Relaxed structures: amorphous Zn66Sn21Ga13 oxide

A learned potential made each cell by melting and quenching, and DFT then relaxed it at 0 K.

A cell of the glass, with its volume free (Ga6O56Sn9Zn29), relaxed in r2SCAN+rVV10:
100
Lattice="10.6285 0 0 0 10.6285 0 0 0 10.6285" pbc="T T T"
O 7.442 0.877 0.007
Zn 5.064 7.64 0.046
O 5.905 3.376 0.124
O 3.713 5.27 0.197
O 3.232 8.069 0.17
O 8.902 3.483 0.336
O 6.457 9.011 0.261
O 10.191 0.778 0.362
O 1.355 3.238 0.418
Ga 1.302 1.44 0.665
O 0.314 6.164 0.661
O 6.234 6.291 0.917
Zn 2.334 6.475 0.946
O 0.692 8.879 0.854
Sn 6.071 1.612 1.307
Sn 5.094 4.689 1.546
O 8.467 7.607 1.547
Zn 2.484 9.439 1.46
Ga 10.314 7.624 1.731
Zn 0.617 4.442 1.791
O 2.246 0.652 1.988
Sn 7.412 9.458 1.965
Zn 8.512 3.559 2.222
O 4.754 2.751 2.38
O 5.709 10.583 2.366
Ga 7.264 6.505 2.633
O 6.863 4.64 2.734
O 7.402 2.081 2.782
O 1.699 6.079 2.84
O 8.902 10.364 2.821
O 3.086 8.673 3.149
Zn 3.184 1.799 3.151
O 1.946 3.351 3.176
O 6.44 8.165 3.244
O 4.349 5.338 3.285
O 9.981 4.095 3.379
O 0.017 8.194 3.446
Zn 4.828 9.255 3.648
Zn 6.083 3.125 3.965
Ga 2.66 4.88 3.958
O 8.303 6.559 4.139
Zn 0.492 2.703 4.238
Sn 1.758 7.665 4.244
Zn 8.302 0.973 4.281
Zn 10.205 9.877 4.39
Zn 9.623 5.453 4.801
O 3.571 1.441 4.981
Zn 7.709 8.138 5.037
Zn 4.988 5.964 5.078
O 10.378 1.268 5.158
O 3.042 6.406 5.22
O 7.026 1.941 5.434
O 8.442 9.893 5.426
O 4.789 9.665 5.522
O 5.173 3.985 5.594
O 1.287 9.194 5.59
O 0.51 6.441 5.654
O 2.107 4.054 5.782
Zn 2.936 10.289 5.941
O 6.138 7.111 6.053
Zn 5.921 0.457 6.173
Sn 3.496 2.744 6.49
O 8.254 4.731 6.465
Ga 1.895 5.701 6.784
Zn 0.032 8.029 6.77
Sn 6.724 3.314 6.878
O 8.724 7.698 6.922
Zn 0.278 1.308 7.075
Zn 5.238 8.541 7.221
O 2.342 1.181 7.327
O 5.188 1.991 7.435
Zn 8.433 9.634 7.428
Sn 7.308 6.373 7.544
O 6.579 10.027 7.706
Zn 9.606 4.319 7.856
O 3.191 6.485 7.856
O 3.647 9.442 7.97
O 6.065 4.762 8.197
O 0.651 5.321 8.228
O 9.698 0.231 8.324
O 3.283 3.607 8.402
O 10.554 2.709 8.458
O 7.851 2.804 8.459
O 0.823 8.287 8.534
Ga 3.243 0.356 8.833
O 6.017 7.367 8.819
Zn 4.311 5.387 8.9
Zn 2.695 8.016 8.888
O 8.5 5.786 9.131
Zn 1.471 3.781 9.22
Zn 4.78 2.7 9.299
Zn 10.346 6.706 9.433
Zn 6.25 10.387 9.51
O 9.126 8.454 9.631
Sn 9.079 1.863 9.741
Sn 0.016 9.714 9.798
O 1.78 0.219 9.895
Zn 7.448 4.323 9.919
O 4.616 0.892 10.036
Zn 7.635 7.451 10.255

A cell of the glass, with its volume free (Ga6O56Sn9Zn29), relaxed in r2SCAN+rVV10:
100
Lattice="10.7228 0 0 0 10.7228 0 0 0 10.7228" pbc="T T T"
Zn 5.24 1.41 0.01
O 3.28 1.518 0.1
O 9.163 1.204 0.302
O 6.239 3.096 0.347
O 1.496 6.32 0.729
O 3.535 8.565 0.869
O 5.205 6.054 1.019
Zn 6.819 9.589 1.141
O 1.33 10.574 1.164
Zn 0.862 4.528 1.298
O 5.424 0.193 1.489
O 8.897 6.857 1.552
Zn 9.446 8.66 1.816
Zn 3.186 2.201 1.971
Zn 2.447 7.434 2.035
Zn 6.427 3.473 2.238
Zn 8.894 1.025 2.316
O 5.907 8.359 2.449
O 8.155 9.957 2.438
O 10.026 4.191 2.527
Zn 4.309 9.644 2.579
O 1.922 3.554 2.701
Ga 8.966 5.636 2.871
O 7.131 5.095 3.033
Sn 5.644 6.483 2.951
O 4.752 2.803 3.097
O 0.114 8.754 3.101
Zn 5.803 1.083 3.225
O 10.634 1.223 3.164
O 7.495 2.071 3.176
Sn 1.303 10.418 3.288
O 2.955 0.833 3.369
O 3.687 6.396 3.446
O 2.728 8.89 3.394
Sn 0.259 3.029 3.952
Zn 2.633 4.938 3.983
Zn 7.054 9.058 3.998
O 5.436 10.252 4.344
O 9.325 6.558 4.437
Zn 3.621 2.152 4.698
O 6.354 7.174 4.754
Zn 7.688 2.751 4.942
Zn 3.161 7.818 4.944
O 1.015 4.572 5.042
Sn 10.446 8.216 5.005
O 8.628 9.296 5.181
O 9.553 3.06 5.331
O 1.418 7.162 5.346
O 0.784 10.054 5.326
Zn 7.804 5.983 5.418
O 1.583 1.982 5.555
O 3.531 4.113 5.643
O 7.042 4.283 5.972
Ga 4.821 10.547 6.063
O 4.776 1.662 6.217
Zn 5.209 4.135 6.379
O 7.6 1.463 6.565
O 4.072 7.605 6.615
Sn 1.84 3.715 6.658
Zn 5.966 7.658 6.654
Sn 8.353 10.361 6.807
O 3.139 10.126 6.879
Sn 1.356 0.426 6.998
O 10.259 7.948 7.002
O 6.233 9.672 6.95
Zn 9.363 2.436 7.102
Zn 1.106 6.791 7.189
O 7.534 6.68 7.309
O 10.088 0.648 7.428
Zn 5.999 1.906 7.725
O 2.053 2.261 8.045
Zn 7.472 4.731 7.984
O 1.237 5.029 8.04
Ga 3.366 8.565 8.029
Ga 8.911 7.593 8.159
O 5.593 3.764 8.257
O 8.34 9.333 8.497
O 8.86 3.42 8.642
O 1.923 7.642 8.799
Zn 6.384 9.728 9.014
O 1.41 10.593 9.085
O 6.519 0.967 9.322
Zn 10.338 4.558 9.254
O 4.489 6.485 9.273
O 4.402 9.363 9.326
O 9.712 6.457 9.409
Zn 2.597 5.931 9.671
Ga 2.291 2.754 9.827
O 7.208 5.294 9.823
Zn 7.903 2.334 10.03
Sn 5.332 4.74 10.094
O 3.377 4.202 10.193
Zn 0.464 7.522 10.265
Sn 10.672 0.075 10.438
O 0.668 3.399 10.44
O 6.671 8.312 10.432
Ga 4.871 7.735 10.611
Zn 2.923 10.203 10.596
Zn 7.954 6.754 10.672
O 10.02 8.962 10.688

A cell of the glass, with its volume free (Ga6O56Sn9Zn29), relaxed in r2SCAN+rVV10:
100
Lattice="10.7538 0 0 0 10.7538 0 0 0 10.7538" pbc="T T T"
O 4.271 2.694 0.207
O 3.618 5.758 0.303
O 9.886 3.191 0.467
O 8.773 8.241 0.492
Ga 5.327 6.502 0.605
Sn 8.118 4.117 0.741
O 5.629 10.336 0.715
Zn 7.673 9.927 0.759
Zn 5.847 1.47 0.858
O 6.338 5.069 1.147
O 2.04 8.285 1.177
O 2.743 0.532 1.494
Zn 4.711 3.957 1.536
O 9.317 5.641 1.469
Zn 0.323 4.61 1.558
Ga 2.782 6.727 1.747
O 8.571 0.394 1.952
O 4.566 7.245 2.192
Zn 5.169 9.217 2.246
Sn 8.476 7.247 2.283
O 5.881 2.43 2.574
O 6.967 8.507 2.568
O 1.453 5.888 2.668
Zn 2.194 9.475 2.662
O 1.161 3.142 2.787
O 8.554 3.427 2.817
Ga 2.049 1.53 2.876
Zn 9.907 10.296 3.099
O 4.165 4.731 3.211
Sn 7.642 1.648 3.298
O 1.002 0.114 3.52
O 9.645 8.335 3.48
Zn 5.45 6.227 3.726
O 3.947 9.527 3.681
Zn 10.317 2.895 3.805
Zn 2.297 4.527 3.821
O 7.4 6.053 3.762
O 6.509 0.155 3.942
Zn 4.912 3.151 4.098
Zn 0.29 7.002 4.085
O 3.306 1.897 4.168
O 9.332 1.102 4.344
O 1.635 8.335 4.28
Zn 7.314 9.243 4.336
Zn 4.617 0.415 4.36
O 10.155 5.105 4.361
Ga 8.277 4.622 4.542
Zn 3.383 8.11 5.034
O 7.387 2.96 5.073
Zn 1.281 10.039 5.354
O 4.659 6.774 5.458
O 2.111 4.48 5.726
O 10.603 2.887 5.798
O 4.817 3.363 5.987
O 7.529 8.446 5.978
O 5.089 0.73 6.194
Zn 2.891 2.665 6.151
Sn 0.166 4.833 6.305
O 0.14 6.902 6.329
Sn 9.487 1.353 6.364
Ga 6.292 2.146 6.462
O 8.732 5.124 6.542
Zn 8.973 7.284 6.593
O 2.706 9.163 6.619
O 10.583 10.483 6.568
Zn 4.546 5.16 6.692
Zn 5.917 7.619 6.797
O 7.68 0.817 6.954
O 2.345 1.039 6.995
Zn 1.234 8.039 7.467
Sn 3.92 10.573 7.521
O 6.13 5.909 7.619
Zn 7.475 9.696 7.686
O 5.479 9.248 7.862
Ga 7.518 4.792 7.957
O 6.772 3.072 8.056
Zn 0.899 0.297 8.156
O 0.715 4.53 8.246
O 3.79 4.3 8.335
O 8.581 8.031 8.321
O 9.73 2.009 8.374
O 2.267 7.113 8.84
O 4.582 1.228 8.895
O 0.577 9.296 8.959
Zn 5.112 3.109 9.138
Zn 7.929 1.589 9.17
Sn 2.466 5.27 9.372
Sn 0.183 3.085 9.577
O 8.231 5.117 9.642
Zn 9.547 9.221 9.559
O 3.327 9.925 9.553
O 7.978 10.443 9.57
O 1.396 1.494 9.671
Zn 7.924 7.04 9.824
Zn 5.305 9.317 9.816
Zn 1.979 8.609 10.1
O 6.102 7.637 10.261
Sn 3.197 1.049 10.4
O 7.15 2.534 10.7
O 1.464 4.23 10.712

A cell of the glass, with its volume free (Ga6O55Sn9Zn28), relaxed in r2SCAN+rVV10:
98
Lattice="10.6266 0 0 0 10.6266 0 0 0 10.6266" pbc="T T T"
O 8.258 0.58 0.122
O 8.562 8.418 0.115
O 0.261 0.958 0.193
Zn 8.555 5.077 0.225
O 3.194 9.69 0.198
Sn 10.485 7.309 0.263
Zn 5.656 5.283 0.5
O 4.705 6.974 0.524
O 5.279 1.185 0.744
Zn 1.285 9.999 0.847
Sn 9.33 2.141 0.888
O 7.736 3.381 1.229
O 4.923 3.725 1.419
Zn 1.569 2.21 1.527
Sn 7.817 9.754 1.508
O 9.763 5.938 1.611
O 5.906 9.288 1.74
Sn 4.153 10.488 1.815
O 0.816 8.369 1.867
O 1.837 4.179 1.951
O 6.656 6.134 2.042
Sn 6.24 2.217 2.232
O 2.242 0.576 2.281
O 10.408 2.582 2.537
Zn 3.61 4.559 2.548
Sn 5.186 7.485 2.45
O 7.846 0.884 2.663
O 3.659 8.878 2.905
Zn 7.517 4.781 2.966
O 8.423 8.673 3.018
O 3.482 6.425 3.065
Sn 0.261 4.506 3.158
Ga 2.052 7.72 3.161
Zn 9.501 7.077 3.295
O 4.936 0.998 3.366
O 0.767 6.431 3.834
O 6.777 3.227 3.856
Zn 1.497 0.075 3.977
O 9.109 4.952 3.983
O 4.055 4.183 4.423
O 5.685 7.389 4.448
Zn 8.504 0.739 4.52
Zn 7.409 8.196 4.726
O 1.748 8.838 4.728
Zn 5.292 10.535 4.839
O 1.198 4.005 4.944
O 10.306 10.544 4.924
Zn 4.302 6.087 4.953
Ga 2.783 3.103 5.232
O 9.182 7.639 5.241
O 2.048 1.415 5.287
Zn 5.672 3.475 5.367
O 7.117 10.07 5.413
Ga 10.605 8.787 5.474
Zn 8.596 4.133 5.673
O 8.931 2.176 5.819
Zn 0.987 5.845 5.782
O 2.894 6.438 6.217
Zn 3.213 8.346 6.205
Zn 0.266 1.355 6.279
O 4.263 2.454 6.31
O 4.384 9.831 6.334
O 6.78 4.6 6.487
O 9.905 5.208 6.735
Zn 3.076 0.582 6.809
O 0.473 7.822 7.011
Zn 9.264 7.012 7.297
O 6.688 1.274 7.504
Sn 7.051 9.838 7.453
Ga 8.56 1.848 7.642
O 7.618 7.905 7.595
O 1.369 0.224 7.682
Ga 5.103 2.074 7.919
O 8.898 10.613 7.88
O 10.531 2.355 7.987
Zn 2.372 6.356 8.172
Zn 1.341 9.043 8.237
Ga 6.757 4.497 8.322
O 1.621 4.664 8.45
O 3.112 8.154 8.441
Sn 10.261 4.309 8.505
O 8.288 3.467 8.577
O 3.849 1.002 8.683
O 5.273 3.571 8.974
Zn 1.378 1.554 9.145
O 6.098 9.367 9.146
Zn 4.254 9.793 9.142
O 9.658 6.173 9.338
Zn 7.082 7.669 9.517
Zn 9.507 10.141 9.636
O 6.955 5.706 9.729
O 0.403 8.988 9.897
Zn 4.262 2.589 10.441
O 2.369 2.679 10.399
O 10.182 3.751 10.518
Zn 1.695 4.524 10.54
O 1.681 6.472 10.509
Zn 3.118 7.732 10.519
